Relaxed structures from a DFT study of the Σ19 (331)[1-10] symmetric tilt grain boundary in fcc Ag

They can include metastable forms and reference structures, such as a clean host or a free molecule. Learned potentials proposed many of the starting structures, and made any amorphous part.

One form of the boundary (Ag56), relaxed in r2SCAN:
{"group": "Pbam", "cell": {"a": 12.653, "b": 26.923, "c": 2.903}, "sites": [["Ag", "2b", 0, 0, 0.5], ["Ag", "2c", 0, 0.5, 0], ["Ag", "4g", 0.0532, 0.3984, 0], ["Ag", "4g", 0.0894, 0.8251, 0], ["Ag", "4g", 0.1124, 0.2961, 0], ["Ag", "4g", 0.1306, 0.9324, 0], ["Ag", "4g", 0.1826, 0.0388, 0], ["Ag", "4g", 0.2392, 0.149, 0], ["Ag", "4h", 0.0514, 0.1061, 0.5], ["Ag", "4h", 0.0703, 0.6753, 0.5], ["Ag", "4h", 0.0859, 0.2085, 0.5], ["Ag", "4h", 0.1352, 0.573, 0.5], ["Ag", "4h", 0.1862, 0.4687, 0.5], ["Ag", "4h", 0.2116, 0.7529, 0.5], ["Ag", "4h", 0.2373, 0.3647, 0.5]]}

One form of the boundary (Ag28), relaxed in r2SCAN:
{"group": "Cmc2_1", "cell": {"a": 2.903, "b": 12.653, "c": 26.988}, "sites": [["Ag", "4a", 0, 0.0175, 0.6612], ["Ag", "4a", 0, 0.0703, 0.5529], ["Ag", "4a", 0, 0.1243, 0.4483], ["Ag", "4a", 0, 0.1396, 0.8127], ["Ag", "4a", 0, 0.1757, 0.3402], ["Ag", "4a", 0, 0.1935, 0.9138], ["Ag", "4a", 0, 0.2444, 0.0181], ["Ag", "4a", 0, 0.2994, 0.1212], ["Ag", "4a", 0, 0.334, 0.6901], ["Ag", "4a", 0, 0.3411, 0.2246], ["Ag", "4a", 0, 0.3886, 0.5877], ["Ag", "4a", 0, 0.4396, 0.4829], ["Ag", "4a", 0, 0.4597, 0.7728], ["Ag", "4a", 0, 0.4952, 0.3791]]}

One form of the boundary (Ag28), relaxed in r2SCAN:
{"group": "Cmc2_1", "cell": {"a": 2.903, "b": 12.653, "c": 26.988}, "sites": [["Ag", "4a", 0, 0.0048, 0.8425], ["Ag", "4a", 0, 0.0403, 0.2362], ["Ag", "4a", 0, 0.0604, 0.9463], ["Ag", "4a", 0, 0.1114, 0.0511], ["Ag", "4a", 0, 0.159, 0.688], ["Ag", "4a", 0, 0.1659, 0.1535], ["Ag", "4a", 0, 0.2007, 0.5846], ["Ag", "4a", 0, 0.2557, 0.4815], ["Ag", "4a", 0, 0.3066, 0.3772], ["Ag", "4a", 0, 0.3242, 0.8036], ["Ag", "4a", 0, 0.3604, 0.2761], ["Ag", "4a", 0, 0.3757, 0.9117], ["Ag", "4a", 0, 0.4297, 0.0163], ["Ag", "4a", 0, 0.4824, 0.1246]]}

One form of the boundary (Ag28), relaxed in r2SCAN:
{"group": "Cmc2_1", "cell": {"a": 2.903, "b": 12.653, "c": 26.988}, "sites": [["Ag", "4a", 0, 0.0175, 0.8743], ["Ag", "4a", 0, 0.0703, 0.9825], ["Ag", "4a", 0, 0.1243, 0.0871], ["Ag", "4a", 0, 0.1397, 0.7228], ["Ag", "4a", 0, 0.1757, 0.1952], ["Ag", "4a", 0, 0.1935, 0.6217], ["Ag", "4a", 0, 0.2444, 0.5174], ["Ag", "4a", 0, 0.2994, 0.4143], ["Ag", "4a", 0, 0.334, 0.8454], ["Ag", "4a", 0, 0.341, 0.3109], ["Ag", "4a", 0, 0.3886, 0.9478], ["Ag", "4a", 0, 0.4395, 0.0526], ["Ag", "4a", 0, 0.4597, 0.7627], ["Ag", "4a", 0, 0.4952, 0.1564]]}

One form of the boundary (Ag52), relaxed in r2SCAN:
{"group": "Pbam", "cell": {"a": 12.653, "b": 25.009, "c": 2.903}, "sites": [["Ag", "4g", 0.0243, 0.0574, 0], ["Ag", "4g", 0.0531, 0.7463, 0], ["Ag", "4g", 0.0859, 0.1693, 0], ["Ag", "4g", 0.1052, 0.6288, 0], ["Ag", "4g", 0.1589, 0.5172, 0], ["Ag", "4g", 0.212, 0.4057, 0], ["Ag", "4g", 0.248, 0.2962, 0], ["Ag", "4h", 0.0268, 0.4442, 0.5], ["Ag", "4h", 0.0712, 0.3305, 0.5], ["Ag", "4h", 0.1013, 0.8611, 0.5], ["Ag", "4h", 0.1557, 0.9794, 0.5], ["Ag", "4h", 0.2099, 0.091, 0.5], ["Ag", "4h", 0.2327, 0.7015, 0.5]]}

One form of the boundary (Ag28), relaxed in r2SCAN:
{"group": "Cmc2_1", "cell": {"a": 2.903, "b": 12.653, "c": 26.992}, "sites": [["Ag", "4a", 0, 0.0045, 0.6222], ["Ag", "4a", 0, 0.0406, 0.2286], ["Ag", "4a", 0, 0.0601, 0.5184], ["Ag", "4a", 0, 0.1113, 0.4136], ["Ag", "4a", 0, 0.1591, 0.7766], ["Ag", "4a", 0, 0.1659, 0.3113], ["Ag", "4a", 0, 0.2008, 0.8801], ["Ag", "4a", 0, 0.2559, 0.9832], ["Ag", "4a", 0, 0.3069, 0.0875], ["Ag", "4a", 0, 0.324, 0.661], ["Ag", "4a", 0, 0.3607, 0.1886], ["Ag", "4a", 0, 0.3753, 0.553], ["Ag", "4a", 0, 0.4295, 0.4484], ["Ag", "4a", 0, 0.4823, 0.3401]]}

The cleaved cell (Ag56), relaxed in r2SCAN:
56
Lattice="2.9027 0 0 0 12.6526 0 0 0 39.9233" pbc="T T F"
Ag 1.452 6.771 6.816
Ag 0.001 4.479 7.677
Ag 1.452 10.806 7.725
Ag 0.001 8.502 8.531
Ag 1.452 2.187 8.569
Ag 0.001 12.532 9.443
Ag 1.452 6.174 9.564
Ag 0.001 3.83 10.473
Ag 1.452 10.146 10.454
Ag 1.452 1.483 11.373
Ag 0.001 7.825 11.402
Ag 0.001 11.803 12.286
Ag 1.452 5.504 12.355
Ag 0.001 3.182 13.25
Ag 1.452 9.472 13.257
Ag 1.452 0.82 14.146
Ag 0.001 7.158 14.244
Ag 0.001 11.135 15.09
Ag 1.452 4.869 15.19
Ag 0.001 2.499 15.997
Ag 1.452 8.814 16.081
Ag 1.452 0.155 16.919
Ag 0.001 6.451 17.212
Ag 1.452 4.065 17.963
Ag 0.001 10.595 17.953
Ag 0.001 1.759 18.741
Ag 1.452 8.367 18.822
Ag 1.452 12.166 19.874
Ag 1.452 5.84 20.049
Ag 1.452 2.041 21.101
Ag 0.001 8.085 21.182
Ag 0.001 4.268 21.971
Ag 1.452 10.391 21.96
Ag 0.001 0.125 22.712
Ag 1.452 6.481 23.004
Ag 1.452 2.488 23.842
Ag 0.001 8.826 23.927
Ag 1.452 11.195 24.733
Ag 0.001 4.809 24.833
Ag 0.001 0.832 25.679
Ag 1.452 7.147 25.777
Ag 1.452 3.146 26.666
Ag 0.001 9.508 26.674
Ag 0.001 5.477 27.637
Ag 1.452 11.83 27.568
Ag 0.001 1.499 28.521
Ag 1.452 7.809 28.55
Ag 0.001 10.157 29.45
Ag 1.452 3.82 29.469
Ag 1.452 12.501 30.359
Ag 0.001 6.206 30.48
Ag 0.001 2.176 31.392
Ag 1.452 8.513 31.354
Ag 1.452 4.48 32.198
Ag 0.001 10.806 32.247
Ag 1.452 0.444 33.107

The cleaved cell (Ag56), relaxed in r2SCAN:
56
Lattice="2.9027 0 0 0 12.6526 0 0 0 39.9233" pbc="T T F"
Ag 1.53 10.716 6.408
Ag 0.079 8.4 7.219
Ag 1.53 6.121 8.145
Ag 0.079 12.498 8.095
Ag 0.079 3.818 9.023
Ag 1.53 10.119 9.104
Ag 1.53 1.513 9.89
Ag 0.079 7.777 10.027
Ag 0.079 11.821 10.902
Ag 1.53 5.456 10.958
Ag 0.079 3.134 11.838
Ag 1.53 9.454 11.862
Ag 1.53 0.81 12.74
Ag 0.079 7.123 12.846
Ag 0.079 11.124 13.688
Ag 1.53 4.83 13.767
Ag 0.079 2.474 14.597
Ag 1.53 8.803 14.665
Ag 1.53 0.134 15.519
Ag 0.079 6.427 15.784
Ag 1.53 4.045 16.549
Ag 0.079 10.572 16.562
Ag 0.079 1.744 17.341
Ag 1.53 8.33 17.407
Ag 1.53 12.147 18.474
Ag 1.53 5.81 18.651
Ag 1.53 2.033 19.697
Ag 0.079 8.07 19.772
Ag 0.079 4.251 20.575
Ag 1.53 10.374 20.564
Ag 0.079 0.108 21.3
Ag 1.53 6.465 21.602
Ag 1.53 2.463 22.449
Ag 0.079 8.808 22.513
Ag 1.53 11.181 23.33
Ag 0.079 4.784 23.428
Ag 0.079 0.807 24.28
Ag 1.53 7.134 24.372
Ag 1.53 3.12 25.279
Ag 0.079 9.5 25.256
Ag 0.079 5.467 26.225
Ag 1.53 11.805 26.184
Ag 0.079 1.459 27.134
Ag 1.53 7.821 27.141
Ag 1.53 3.809 28.074
Ag 0.079 10.119 28.078
Ag 0.079 6.182 29.004
Ag 1.53 12.439 28.996
Ag 0.079 2.126 29.92
Ag 1.53 8.51 30.018
Ag 1.53 4.475 30.818
Ag 0.079 10.81 30.904
Ag 1.53 0.464 31.799
Ag 0.079 6.844 31.813
Ag 0.079 2.751 32.715
Ag 1.53 5.071 33.516
